Relaxed structures: Sr2CaGa2Ge2

One point defect at a time was put into Sr2CaGa2Ge2: Ca vacancy; Ca-on-Sr antisite. The perfect cell has 35 atoms. Its lattice was held, and the atoms relaxed.

Sr2CaGa2Ge2 (Immm), relaxed in PBEsol:
{"group": "Immm", "cell": {"a": 4.139, "b": 4.623, "c": 18.834}, "sites": [["Ca", "2b", 0, 0.5, 0.5], ["Ga", "4j", 0, 0.5, 0.0634], ["Ge", "4i", 0, 0, 0.3613], ["Sr", "4i", 0, 0, 0.1826]]}

Sr2CaGa2Ge2 (Immm), relaxed in r2SCAN+D3(BJ)-ATM:
{"group": "Immm", "cell": {"a": 4.147, "b": 4.669, "c": 18.843}, "sites": [["Ca", "2b", 0, 0.5, 0.5], ["Ga", "4j", 0, 0.5, 0.0631], ["Ge", "4i", 0, 0, 0.3618], ["Sr", "4i", 0, 0, 0.1821]]}

A neutral Ca vacancy in Sr2CaGa2Ge2 (Immm), 35-atom cell, relaxed in r2SCAN:
{"group": "C2/m", "cell": {"a": 13.345, "b": 18.933, "c": 9.561, "beta": 129.95}, "sites": [["Ca", "4i", 0.0999, 0, 0.3995], ["Ca", "4i", 0.1993, 0.5, 0.8015], ["Ga", "4g", 0, 0.0629, 0], ["Ga", "8j", 0.1045, 0.4375, 0.4016], ["Ga", "8j", 0.1974, 0.0629, 0.7915], ["Ge", "4h", 0, 0.3652, 0.5], ["Ge", "8j", 0.1018, 0.1366, 0.9008], ["Ge", "8j", 0.2091, 0.3598, 0.3136], ["Sr", "4h", 0, 0.1846, 0.5], ["Sr", "8j", 0.0971, 0.3232, 0.9028], ["Sr", "8j", 0.1997, 0.1823, 0.2973]]}

A neutral Ca vacancy in Sr2CaGa2Ge2 (Immm), 35-atom cell, relaxed in PBEsol:
{"group": "C2/m", "cell": {"a": 13.25, "b": 18.834, "c": 9.482, "beta": 130.4}, "sites": [["Ca", "4i", 0.0992, 0, 0.3991], ["Ca", "4i", 0.1997, 0.5, 0.8011], ["Ga", "4g", 0, 0.0633, 0], ["Ga", "8j", 0.105, 0.437, 0.4015], ["Ga", "8j", 0.1969, 0.0633, 0.7904], ["Ge", "4h", 0, 0.3649, 0.5], ["Ge", "8j", 0.1015, 0.1373, 0.9003], ["Ge", "8j", 0.2091, 0.3588, 0.3136], ["Sr", "4h", 0, 0.1857, 0.5], ["Sr", "8j", 0.0975, 0.3218, 0.9025], ["Sr", "8j", 0.1994, 0.1831, 0.2967]]}

A neutral Ca-on-Sr antisite in Sr2CaGa2Ge2 (Immm), 35-atom cell, relaxed in r2SCAN:
35
Lattice="8.327 -4.6989 0 4.1635 9.3979 0 -6.2452 -2.3495 9.4666" pbc="T T T"
Ca 6.242 0.006 0.004
Ca 2.081 4.702 0.01
Ca 6.246 4.696 0.01
Ca 10.412 4.693 0.004
Ga 4.16 -2.366 1.198
Ga 8.331 -2.333 1.198
Ga 8.327 2.349 1.208
Ga 4.164 2.4 1.202
Ga 4.163 6.998 1.202
Ge 2.068 -2.381 2.629
Ge 6.245 -2.349 2.619
Ge 2.095 2.381 2.629
Ge 6.228 2.378 2.636
Ge 2.099 7.02 2.636
Ca 4.163 4.699 3.345
Sr 0.006 -0.001 3.435
Sr 4.157 0.001 3.435
Sr 8.33 0.007 3.453
Sr 8.324 4.692 3.453
Sr -2.066 -2.363 6.009
Sr 2.071 -2.363 6.013
Sr -2.082 2.349 6.033
Sr 2.092 2.363 6.013
Sr 6.229 2.363 6.009
Ge 4.163 4.699 6.833
Ge 4.169 -4.703 6.856
Ge 0.003 0.004 6.855
Ge 4.16 -0.004 6.855
Ge -0.005 4.703 6.856
Ga 2.082 -4.703 8.269
Ga -2.08 -0.026 8.275
Ga 2.082 0 8.277
Ga -2.084 4.725 8.275
Ga 2.081 4.703 8.269
Ca -4.163 -2.349 9.457

A neutral Ca-on-Sr antisite in Sr2CaGa2Ge2 (Immm), 35-atom cell, relaxed in PBEsol:
35
Lattice="8.2785 -4.6229 0 4.1392 9.2459 0 -6.2089 -2.3115 9.4168" pbc="T T T"
Ca 6.204 0.006 0.005
Ca 2.069 4.626 0.007
Ca 6.21 4.62 0.007
Ca 10.353 4.617 0.005
Ga 4.136 -2.326 1.197
Ga 8.282 -2.297 1.197
Ga 8.278 2.311 1.209
Ga 4.14 2.351 1.201
Ga 4.139 6.895 1.201
Ge 2.057 -2.344 2.627
Ge 6.209 -2.311 2.617
Ge 2.083 2.344 2.627
Ge 6.192 2.34 2.634
Ge 2.087 6.906 2.634
Ca 4.139 4.623 3.347
Sr 0.007 0 3.434
Sr 4.133 0 3.434
Sr 8.28 0.007 3.45
Sr 8.277 4.616 3.45
Sr -2.054 -2.323 5.965
Sr 2.059 -2.324 5.967
Sr -2.07 2.311 5.984
Sr 2.08 2.324 5.967
Sr 6.194 2.323 5.965
Ge 4.143 -4.627 6.807
Ge 0.003 0.005 6.807
Ge 4.136 -0.005 6.807
Ge -0.004 4.627 6.807
Ge 4.139 4.623 6.782
Ga 2.069 -4.625 8.219
Ga -2.068 -0.018 8.225
Ga 2.07 0 8.229
Ga -2.071 4.641 8.225
Ga 2.071 4.625 8.219
Ca -4.139 -2.311 9.411

A neutral Ca-on-Sr antisite in Sr2CaGa2Ge2 (Immm), 35-atom cell, relaxed in r2SCAN+D3(BJ)-ATM:
35
Lattice="8.2943 -4.6695 0 4.1471 9.339 0 -6.2207 -2.3347 9.4216" pbc="T T T"
Ca 6.217 0.006 0.005
Ca 2.073 4.672 0.009
Ca 6.221 4.667 0.009
Ca 10.372 4.663 0.005
Ga 4.144 -2.351 1.193
Ga 8.298 -2.319 1.193
Ga 8.294 2.335 1.204
Ga 4.148 2.384 1.198
Ga 4.146 6.955 1.198
Ge 2.06 -2.367 2.619
Ge 6.221 -2.335 2.609
Ge 2.087 2.367 2.619
Ge 6.204 2.364 2.627
Ge 2.091 6.975 2.627
Ca 4.147 4.669 3.339
Sr 0.007 -0.001 3.426
Sr 4.141 0.001 3.426
Sr 8.296 0.007 3.443
Sr 8.292 4.663 3.443
Sr -2.058 -2.348 5.975
Sr 2.063 -2.348 5.978
Sr -2.074 2.335 5.997
Sr 2.084 2.348 5.978
Sr 6.205 2.348 5.975
Ge 4.152 -4.674 6.82
Ge 0.003 0.004 6.82
Ge 4.144 -0.004 6.82
Ge -0.005 4.674 6.82
Ge 4.147 4.669 6.794
Ga 2.073 -4.673 8.228
Ga -2.072 -0.024 8.235
Ga 2.074 0 8.237
Ga -2.075 4.693 8.235
Ga 2.074 4.673 8.228
Ca -4.147 -2.335 9.413
